Relaxed structures: P63mc Ru7B3(10-10) on P-3m1 Ta2C(01-11)

2 cells of Ru7B3(10-10) on 4 of Ta2C(01-11), with [1-210] along [10-1-1]; the film is strained by +3.6% and −4.0% in the plane and +0.2% along its normal. The learned potential PET-MAD placed the film on the substrate, for up to three pairs of terminations. DFT then relaxed up to 6 Å on each side of the interface, with the rest of the substrate held and the rest of the film rigid, and the same atoms of each slab alone.

The interface (24 B, 20 C, 56 Ru and 40 Ta atoms), relaxed in r2SCAN+rVV10:
140
Lattice="4.6539 5.6192 0 -7.7565 5.6192 0 0 0 35.84" pbc="T T F"
C -6.204 5.227 6.542
C -3.102 5.227 6.542
C 0.001 5.227 6.542
C 3.104 5.227 6.542
Ta 0.002 1.061 6.585
Ta -4.652 6.681 6.585
Ta -1.549 6.681 6.585
Ta 1.554 6.68 6.585
Ta -4.654 3.74 6.844
Ta -1.552 3.74 6.844
Ta 1.551 3.74 6.844
Ta -3.103 9.359 6.844
Ta -6.205 5.383 8.845
Ta -3.103 5.383 8.845
Ta 0 5.383 8.845
Ta 3.103 5.383 8.845
C -4.654 3.861 8.963
C -1.551 3.861 8.963
C 1.551 3.861 8.963
C -3.103 9.48 8.963
Ta -3.104 2.329 9.142
Ta -0.002 2.329 9.142
Ta -4.655 7.948 9.142
Ta -1.553 7.948 9.142
Ta -4.654 4.098 11.147
Ta -1.551 4.098 11.147
Ta 1.551 4.098 11.147
Ta -3.103 9.717 11.147
C -3.103 2.57 11.335
C 0 2.57 11.335
C -4.654 8.189 11.335
C -1.551 8.189 11.335
Ta -6.205 6.661 11.523
Ta -3.103 6.661 11.523
Ta 0 6.661 11.523
Ta 3.103 6.661 11.523
Ta -3.13 2.784 13.509
Ta -0.019 2.804 13.524
Ta -4.653 8.425 13.517
Ta -1.557 8.426 13.541
C -1.55 1.255 13.694
C -6.195 6.892 13.693
C -3.088 6.888 13.687
C 0.004 6.888 13.742
Ta -4.627 5.368 13.838
Ta -1.528 5.367 13.846
Ta -3.08 10.982 13.843
Ta 1.561 5.345 13.858
Ta -1.556 1.435 15.877
C 1.565 5.488 15.944
Ta -3.106 7.029 15.867
Ta -6.19 7.108 15.882
C -1.549 5.517 16.018
Ta -0.011 7.052 16.016
C -3.061 11.185 15.988
Ta -3.046 3.979 16.101
C -4.626 5.571 16.051
Ta 0.006 4.047 16.245
Ta -1.484 9.747 16.208
Ta 3.183 4.044 16.26
B 1.669 7.616 17.667
B -4.243 7.91 17.882
Ru -0.04 0.506 18.022
Ru 1.773 5.538 17.985
Ru -2.087 8.113 18.04
Ru -2.133 5.456 18.11
Ru 1.444 2.824 18.21
Ru -4.967 6 18.197
Ru -4.245 3.431 18.319
Ru -1.378 2.9 18.589
B -0.173 4.727 18.581
B -1.993 10.175 18.719
Ru -4.122 9.518 19.263
Ru -0.168 6.786 19.391
B 0.205 1.896 19.694
B -3.573 4.905 19.676
Ru 2.678 6.373 20.239
Ru -3.076 7.101 20.244
Ru 0.908 4.366 20.315
Ru -1.196 9.123 20.362
Ru -1.644 4.915 20.736
Ru -5.526 7.736 20.738
Ru -3.37 2.909 20.809
Ru -7.261 5.692 20.762
B -3.22 9.005 21.217
B 0.747 6.269 21.256
Ru -0.576 2.589 21.601
Ru -4.502 5.393 21.629
Ru 2.995 4.441 22.142
Ru -0.977 7.184 22.109
B 1.356 3.098 22.435
B -2.575 5.891 22.445
B -0.654 0.668 22.515
B -4.559 3.444 22.518
Ru 0.162 4.834 22.926
Ru 1.971 6.861 22.916
Ru -3.766 7.639 22.926
Ru -1.946 9.628 22.922
Ru -2.524 3.926 23.181
Ru -6.402 6.735 23.181
Ru -0.581 2.519 24.276
Ru -4.46 5.329 24.276
Ru 2.106 3.421 24.507
Ru 3.891 5.428 24.52
Ru -1.772 6.231 24.507
Ru 0.012 8.237 24.52
B -2.599 2.066 24.901
B -6.477 4.876 24.901
B -0.616 4.518 24.985
B -4.494 7.328 24.985
Ru 1.072 5.813 25.251
Ru -2.806 8.622 25.251
Ru -2.525 3.953 25.866
Ru -6.403 6.763 25.866
B 2.63 4.79 26.229
B -1.249 7.6 26.229
Ru -1.444 1.424 26.619
Ru 0.375 3.557 26.63
Ru -5.322 4.233 26.619
Ru -3.503 6.367 26.63
Ru -1.056 5.691 27.174
Ru 0.742 7.716 27.199
Ru -4.934 8.5 27.174
Ru -3.136 10.526 27.199
B -1.56 3.318 27.674
B -5.438 6.128 27.674
Ru 1.896 5.249 28.223
Ru -1.982 8.059 28.223
Ru 0.648 1.652 28.477
Ru -3.23 4.462 28.477
Ru -2.083 1.967 29.128
B 1.786 3.294 29.124
Ru -0.31 4.046 29.13
Ru -5.961 4.776 29.128
B 3.879 5.882 29.092
B -2.093 6.104 29.124
Ru -4.188 6.856 29.13
B 0 8.691 29.092
Ru -0.013 6.621 29.374
Ru -3.891 9.43 29.374

The strained slab of P63mc Ru7B3(10-10) alone (24 B and 56 Ru atoms), relaxed in r2SCAN+rVV10:
80
Lattice="4.6539 5.6192 0 -7.7565 5.6192 0 0 0 25.6" pbc="T T F"
Ru 2.072 5.131 7.121
Ru -1.806 7.94 7.12
B -0.061 4.665 7.345
B -3.938 7.474 7.344
Ru -0.124 0.613 7.397
Ru 1.55 2.615 7.383
Ru -4.002 3.423 7.397
Ru -2.327 5.425 7.383
B 1.951 7.227 7.369
B -1.926 10.036 7.368
Ru -1.324 3.08 7.955
Ru -5.203 5.89 7.955
Ru -3.826 9.395 8.149
Ru 0.052 6.586 8.153
B 0.346 1.936 8.888
B -3.533 4.746 8.888
Ru 2.661 6.328 9.315
Ru -1.216 9.137 9.314
Ru 0.906 4.272 9.351
Ru -2.972 7.081 9.351
Ru -3.421 2.84 9.916
Ru -1.539 4.987 9.861
Ru -7.3 5.648 9.916
Ru -5.416 7.797 9.86
B 0.593 6.221 10.228
B -3.287 9.031 10.226
Ru -0.621 2.567 10.673
Ru -4.499 5.377 10.673
Ru 2.957 4.453 11.277
Ru -0.921 7.263 11.277
B 1.3 3.117 11.509
B -2.579 5.927 11.509
B -0.703 0.695 11.622
B -4.582 3.504 11.622
Ru 0.169 4.848 12.014
Ru 1.888 6.865 11.991
Ru -3.71 7.657 12.014
Ru -1.991 9.675 11.991
Ru -2.552 3.952 12.26
Ru -6.43 6.761 12.26
Ru -0.609 2.545 13.355
Ru -4.487 5.355 13.355
Ru 2.078 3.447 13.587
Ru 3.863 5.454 13.6
Ru -1.8 6.257 13.587
Ru -0.015 8.263 13.6
B -2.627 2.092 13.981
B -6.505 4.902 13.981
B -0.644 4.544 14.065
B -4.522 7.354 14.065
Ru 1.044 5.839 14.331
Ru -2.834 8.648 14.331
Ru -2.553 3.979 14.945
Ru -6.431 6.789 14.945
B 2.602 4.816 15.308
B -1.277 7.626 15.308
Ru -1.472 1.45 15.698
Ru 0.347 3.584 15.709
Ru -5.35 4.26 15.698
Ru -3.531 6.393 15.709
Ru -1.084 5.717 16.253
Ru 0.714 7.742 16.278
Ru -4.962 8.526 16.253
Ru -3.164 10.552 16.278
B -1.587 3.344 16.753
B -5.466 6.154 16.753
Ru 1.868 5.275 17.302
Ru -2.01 8.085 17.302
Ru 0.62 1.678 17.556
Ru -3.258 4.488 17.556
Ru -2.11 1.993 18.208
B 1.758 3.32 18.204
Ru -0.338 4.072 18.209
Ru -5.989 4.802 18.208
B 3.851 5.908 18.172
B -2.121 6.13 18.204
Ru -4.216 6.882 18.209
B -0.028 8.718 18.172
Ru -0.041 6.647 18.453
Ru -3.919 9.457 18.453

The interface (24 B, 20 C, 56 Ru and 40 Ta atoms), relaxed in r2SCAN+rVV10:
140
Lattice="4.6539 5.6192 0 -7.7565 5.6192 0 0 0 38.4" pbc="T T F"
Ta 0.002 1.061 7.447
C -6.204 5.227 7.405
C -3.102 5.227 7.405
C 0.001 5.227 7.405
C 3.104 5.227 7.405
Ta -4.652 6.681 7.447
Ta -1.549 6.681 7.447
Ta 1.554 6.68 7.447
Ta -4.654 3.74 7.706
Ta -1.552 3.74 7.706
Ta 1.551 3.74 7.706
Ta -3.103 9.359 7.706
Ta -6.205 5.383 9.708
Ta -3.103 5.383 9.708
Ta 0 5.383 9.708
Ta 3.103 5.383 9.708
C -4.654 3.861 9.825
C -1.551 3.861 9.825
C 1.551 3.861 9.825
C -3.103 9.48 9.825
Ta -3.104 2.329 10.004
Ta -0.002 2.329 10.004
Ta -4.655 7.948 10.004
Ta -1.553 7.948 10.004
Ta -4.654 4.098 12.009
Ta -1.551 4.098 12.009
Ta 1.551 4.098 12.009
Ta -3.103 9.717 12.009
C -3.103 2.57 12.197
C 0 2.57 12.197
C -4.654 8.189 12.197
C -1.551 8.189 12.197
Ta -6.205 6.661 12.385
Ta -3.103 6.661 12.385
Ta 0 6.661 12.385
Ta 3.103 6.661 12.385
Ta -3.112 2.817 14.389
Ta 0 2.807 14.402
Ta -4.669 8.406 14.376
Ta -1.57 8.42 14.388
C 0.005 6.88 14.541
C -1.545 1.271 14.554
C -6.186 6.893 14.598
C -3.09 6.871 14.566
Ta -1.532 5.344 14.726
Ta -4.63 5.354 14.711
Ta 1.568 5.354 14.697
Ta -3.066 10.991 14.701
Ta -1.554 1.435 16.72
Ta 0.022 7.081 16.7
C -1.508 5.546 16.844
Ta -3.098 7.047 16.765
Ta -6.178 7.059 16.843
C -3.063 11.18 16.841
Ta 3.166 4.031 16.918
C 1.559 5.541 16.876
C -4.608 5.578 16.907
Ta -1.48 9.695 17.056
Ta -3.076 4.081 17.183
Ta 0.037 4.063 17.193
B -2.262 2.342 18.779
Ru -1.429 6.074 18.841
Ru 4.298 5.49 18.879
Ru 2.057 3.307 19.039
Ru 1.483 6.042 18.968
B -4.487 7.153 18.996
Ru 0.022 8.474 18.979
Ru -2.902 8.481 19.17
B -6.161 4.633 19.35
B -0.212 4.569 19.525
Ru -2.367 3.877 20.108
Ru -6.165 6.638 20.147
B 2.826 4.801 20.359
B -1.299 7.518 20.428
Ru -3.405 6.339 20.789
Ru -1.378 1.39 20.861
Ru 0.426 3.404 21.018
Ru -5.183 4.226 21.099
Ru 0.837 7.63 21.421
Ru -0.941 5.643 21.497
Ru -4.833 8.468 21.521
Ru -3.054 10.462 21.468
B -1.489 3.239 21.963
B -5.281 6.142 21.985
Ru 1.847 5.308 22.288
Ru -2.052 8.099 22.322
Ru 0.738 1.474 22.843
Ru -3.086 4.332 22.8
B 3.761 5.802 23.146
B -0.087 8.623 23.147
B 1.772 3.369 23.219
B -2.095 6.18 23.236
Ru -2.085 1.925 23.639
Ru -0.238 3.904 23.64
Ru -4.108 6.737 23.649
Ru -5.945 4.731 23.667
Ru -0.065 6.638 23.881
Ru -3.954 9.437 23.908
Ru 1.857 5.242 24.981
Ru -2.021 8.051 24.981
Ru -0.11 0.524 25.213
Ru 1.675 2.531 25.226
Ru -3.988 3.334 25.213
Ru -2.203 5.34 25.226
B -0.162 4.794 25.612
B -4.04 7.604 25.612
B 1.823 7.231 25.692
B -2.056 10.041 25.692
Ru -1.184 2.937 26.009
Ru -5.063 5.747 26.009
Ru -0.112 6.69 26.605
Ru -3.99 9.499 26.605
B 0.493 1.817 26.83
B -3.385 4.626 26.83
Ru 0.965 4.205 27.334
Ru -2.913 7.015 27.334
Ru 2.768 6.262 27.356
Ru -1.11 9.071 27.356
Ru -3.319 2.783 27.997
Ru -1.543 4.867 27.983
Ru -7.197 5.592 27.997
Ru -5.422 7.677 27.983
B 0.891 6.057 28.425
B -2.987 8.866 28.425
Ru -0.414 2.433 28.601
Ru -4.293 5.243 28.601
Ru 3.078 4.345 29.224
Ru -0.8 7.155 29.224
B -0.408 0.408 29.906
B 1.637 2.92 29.89
B -4.287 3.217 29.906
Ru 0.35 4.616 29.89
B -2.241 5.729 29.89
Ru 2.211 6.765 29.931
Ru -3.528 7.425 29.89
Ru -1.668 9.575 29.931
Ru -2.051 3.625 30.338
Ru -5.929 6.435 30.338
Ru -0.092 2.174 31.058
Ru -3.97 4.984 31.058

The strained slab of P63mc Ru7B3(10-10) alone (24 B and 56 Ru atoms), relaxed in r2SCAN+rVV10:
80
Lattice="4.6539 5.6192 0 -7.7565 5.6192 0 0 0 25.6" pbc="T T F"
Ru 2.34 3.266 6.778
Ru 4.023 5.373 6.758
Ru -1.539 6.076 6.777
Ru 0.142 8.183 6.758
B -2.514 1.947 7.034
B -0.451 4.309 7.024
B -6.39 4.755 7.033
B -4.328 7.118 7.023
Ru 1.118 5.734 7.283
Ru -2.76 8.544 7.283
Ru -2.317 3.803 7.934
Ru -6.194 6.612 7.932
B 2.796 4.638 8.21
B -1.083 7.447 8.21
Ru 0.465 3.414 8.646
Ru -3.413 6.224 8.646
Ru -1.345 1.324 8.722
Ru -5.223 4.134 8.722
Ru -0.966 5.578 9.314
Ru 0.86 7.625 9.262
Ru -4.845 8.388 9.314
Ru -3.018 10.435 9.262
B -1.445 3.21 9.729
B -5.324 6.021 9.728
Ru 1.819 5.24 10.048
Ru -2.059 8.05 10.049
Ru 0.748 1.477 10.593
Ru -3.13 4.287 10.593
B 3.733 5.797 10.912
B -0.145 8.607 10.912
B 1.755 3.351 11.011
B -2.123 6.161 11.011
Ru -2.066 1.899 11.419
Ru -0.266 3.888 11.409
Ru -5.944 4.709 11.419
Ru -4.144 6.698 11.409
Ru -0.092 6.618 11.637
Ru -3.97 9.428 11.637
Ru 1.84 5.213 12.742
Ru -2.038 8.022 12.742
Ru -0.127 0.495 12.973
Ru 1.658 2.502 12.987
Ru -4.005 3.305 12.973
Ru -2.22 5.312 12.987
B -0.179 4.765 13.373
B -4.057 7.575 13.373
B 1.806 7.202 13.453
B -2.073 10.012 13.453
Ru -1.201 2.908 13.77
Ru -5.08 5.718 13.77
Ru -0.129 6.661 14.366
Ru -4.007 9.47 14.366
B 0.476 1.788 14.591
B -3.402 4.597 14.591
Ru 0.948 4.177 15.095
Ru 2.751 6.233 15.117
Ru -2.93 6.986 15.095
Ru -1.127 9.043 15.117
Ru -1.561 4.839 15.744
Ru -5.439 7.648 15.744
Ru -3.336 2.754 15.758
Ru -7.214 5.564 15.758
B 0.874 6.028 16.186
B -3.004 8.837 16.186
Ru -0.431 2.404 16.362
Ru -4.31 5.214 16.362
Ru 3.061 4.316 16.985
Ru -0.818 7.126 16.985
B -0.426 0.379 17.667
B 1.62 2.891 17.651
B -4.304 3.188 17.667
Ru 0.333 4.587 17.651
B -2.258 5.7 17.651
Ru 2.193 6.736 17.692
Ru -3.545 7.396 17.651
Ru -1.685 9.546 17.692
Ru -2.068 3.596 18.099
Ru -5.946 6.406 18.099
Ru -0.109 2.145 18.819
Ru -3.987 4.955 18.819

The interface (24 B, 20 C, 56 Ru and 40 Ta atoms), relaxed in r2SCAN+rVV10:
140
Lattice="4.6539 5.6192 0 -7.7565 5.6192 0 0 0 38.4" pbc="T T F"
C -6.204 5.227 7.633
C -3.102 5.227 7.633
C 0.001 5.227 7.633
C 3.104 5.227 7.633
Ta 0.002 1.061 7.675
Ta -4.652 6.681 7.675
Ta -1.549 6.681 7.675
Ta 1.554 6.68 7.675
Ta -4.654 3.74 7.934
Ta -1.552 3.74 7.934
Ta 1.551 3.74 7.934
Ta -3.103 9.359 7.934
Ta -6.205 5.383 9.936
Ta -3.103 5.383 9.936
Ta 0 5.383 9.936
Ta 3.103 5.383 9.936
C -4.654 3.861 10.054
C -1.551 3.861 10.054
C 1.551 3.861 10.054
C -3.103 9.48 10.054
Ta -3.104 2.329 10.232
Ta -0.002 2.329 10.232
Ta -4.655 7.948 10.232
Ta -1.553 7.948 10.232
Ta -4.654 4.098 12.237
Ta -1.551 4.098 12.237
Ta 1.551 4.098 12.237
Ta -3.103 9.717 12.237
C -3.103 2.57 12.425
C 0 2.57 12.425
C -4.654 8.189 12.425
C -1.551 8.189 12.425
Ta -6.205 6.661 12.613
Ta -3.103 6.661 12.613
Ta 0 6.661 12.613
Ta 3.103 6.661 12.613
Ta -3.087 2.813 14.619
Ta 0.002 2.795 14.617
Ta -4.705 8.435 14.616
Ta -1.574 8.425 14.595
C -3.128 6.879 14.712
C -1.524 1.273 14.796
C -6.205 6.874 14.816
C 0.016 6.91 14.79
Ta -1.536 5.375 14.911
Ta 1.593 5.383 14.95
Ta -3.071 10.96 14.95
Ta -4.662 5.315 14.966
Ta -3.214 7.104 16.811
Ta 0.023 7.125 16.943
Ta -1.49 1.469 17.023
C -1.574 5.603 16.997
Ta -6.173 7.026 17.078
C -3.05 11.166 17.117
Ta 0.037 4.135 17.186
C -4.664 5.488 17.183
C 1.582 5.689 17.247
Ta -3.015 4.08 17.394
Ta 3.112 4.145 17.357
Ta -1.582 9.669 17.456
Ru -1.845 6.551 18.801
Ru 1.384 3.182 19.103
Ru -1.242 2.816 19.216
Ru -3.86 8.044 19.269
Ru -4.384 5.369 19.362
Ru 2.21 5.99 19.526
B -5.773 6.948 19.636
B -2.33 4.615 19.824
Ru -0.149 5.058 19.826
B 3.528 4.427 19.922
Ru -1.523 8.94 19.949
B -0.302 7.227 20.154
Ru -7.417 5.945 20.602
Ru -3.51 3.048 20.664
B -1.737 1.843 21.176
Ru -2.386 6.768 21.241
B -5.599 4.846 21.282
Ru 1.668 4.058 21.39
Ru -5.15 7.082 21.65
Ru -3.392 9.231 21.83
Ru -1.296 4.278 21.904
Ru 0.51 6.343 21.988
Ru 0.164 2.162 22.483
Ru -3.794 4.956 22.483
Ru 3.013 5.819 22.497
Ru -0.946 8.521 22.552
B 2.572 3.14 23.016
B -1.436 6.151 22.998
Ru -2.775 2.599 23.236
Ru -6.6 5.417 23.172
Ru 0.863 4.439 23.849
Ru -3.118 7.273 23.871
B -0.859 3.13 24.134
B -4.75 5.917 24.169
B -2.08 9.175 24.245
B 1.815 6.354 24.26
Ru -1.992 4.839 24.641
Ru -0.209 6.846 24.625
Ru -5.871 7.649 24.641
Ru -4.087 9.656 24.625
Ru -0.806 1.129 24.874
Ru -4.685 3.939 24.874
Ru -2.742 2.532 25.97
Ru -6.62 5.342 25.97
Ru -0.073 3.431 26.2
Ru 1.728 5.452 26.219
Ru -3.951 6.24 26.2
Ru -2.151 8.261 26.219
B 3.764 4.884 26.586
B -0.114 7.693 26.586
B 1.087 1.719 26.669
B -2.791 4.529 26.669
Ru -1.112 5.827 27
Ru -4.99 8.637 27
Ru -0.837 1.158 27.53
Ru -4.715 3.967 27.53
B 0.533 4.761 27.87
B -3.345 7.571 27.87
Ru -1.815 3.572 28.347
Ru -5.693 6.381 28.347
Ru 1.041 7.103 28.323
Ru -2.837 9.913 28.323
Ru 0.649 2.874 28.886
Ru 2.453 4.932 28.947
Ru -3.229 5.684 28.886
Ru -1.425 7.742 28.947
B 0.12 0.576 29.365
B -3.759 3.385 29.365
Ru -0.318 5.339 29.712
Ru -4.196 8.149 29.712
Ru -1.548 1.669 30.25
Ru -5.426 4.479 30.25
B 1.544 5.926 30.529
B -2.334 8.736 30.529
B -0.556 3.459 30.558
B -4.434 6.269 30.558
Ru -2.533 4.106 30.832
Ru -6.411 6.916 30.832
Ru 0.435 7.662 30.827
Ru -3.443 10.472 30.827

The strained slab of P63mc Ru7B3(10-10) alone (24 B and 56 Ru atoms), relaxed in r2SCAN+rVV10:
80
Lattice="4.6539 5.6192 0 -7.7565 5.6192 0 0 0 25.6" pbc="T T F"
Ru 1.881 3.765 6.769
Ru -1.999 6.573 6.769
Ru -0.132 5.115 7.513
Ru -4.011 7.925 7.513
Ru -0.545 2.618 7.863
B 3.654 4.444 7.858
Ru -4.423 5.428 7.862
Ru 2.266 6.116 7.908
B -0.229 7.253 7.861
Ru -1.614 8.927 7.908
B 1.5 2.024 7.98
B -2.378 4.833 7.98
Ru -3.502 3.043 8.593
Ru -7.379 5.853 8.593
Ru 1.518 3.947 9.249
Ru -2.36 6.756 9.249
B -1.817 1.956 9.394
B -5.694 4.766 9.394
Ru -1.34 4.314 9.83
Ru 0.429 6.38 9.835
Ru -5.218 7.124 9.83
Ru -3.449 9.19 9.834
Ru 0.071 2.163 10.469
Ru -3.807 4.972 10.469
Ru 2.903 5.727 10.498
Ru -0.976 8.537 10.498
B 2.458 3.34 11.002
B -1.42 6.149 11.002
Ru -2.799 2.59 11.221
Ru -6.677 5.399 11.221
Ru 0.761 4.462 11.832
Ru -3.117 7.271 11.832
B -0.894 3.116 12.145
B -4.772 5.926 12.145
B 1.798 6.332 12.236
B -2.081 9.142 12.236
Ru -2.006 4.846 12.626
Ru -0.223 6.853 12.611
Ru -5.885 7.655 12.626
Ru -4.101 9.662 12.611
Ru -0.82 1.136 12.86
Ru -4.699 3.945 12.86
Ru -2.756 2.539 13.955
Ru -6.634 5.348 13.955
Ru -0.087 3.437 14.185
Ru 1.714 5.458 14.205
Ru -3.965 6.247 14.185
Ru -2.164 8.267 14.205
B 3.75 4.89 14.572
B -0.128 7.7 14.572
B 1.073 1.725 14.655
B -2.805 4.535 14.655
Ru -1.126 5.834 14.986
Ru -5.004 8.643 14.986
Ru -0.851 1.164 15.516
Ru -4.729 3.974 15.516
B 0.519 4.768 15.856
B -3.359 7.577 15.856
Ru -1.829 3.578 16.333
Ru -5.707 6.388 16.333
Ru 1.027 7.109 16.309
Ru -2.851 9.919 16.309
Ru 0.636 2.881 16.871
Ru 2.439 4.938 16.933
Ru -3.243 5.69 16.871
Ru -1.439 7.748 16.933
B 0.106 0.582 17.35
B -3.773 3.392 17.35
Ru -0.332 5.346 17.698
Ru -4.21 8.155 17.698
Ru -1.562 1.676 18.235
Ru -5.44 4.485 18.235
B -0.57 3.466 18.544
B 1.53 5.933 18.514
B -4.448 6.275 18.544
B -2.348 8.742 18.514
Ru -2.546 4.112 18.818
Ru -6.425 6.922 18.818
Ru 0.421 7.668 18.813
Ru -3.457 10.478 18.813
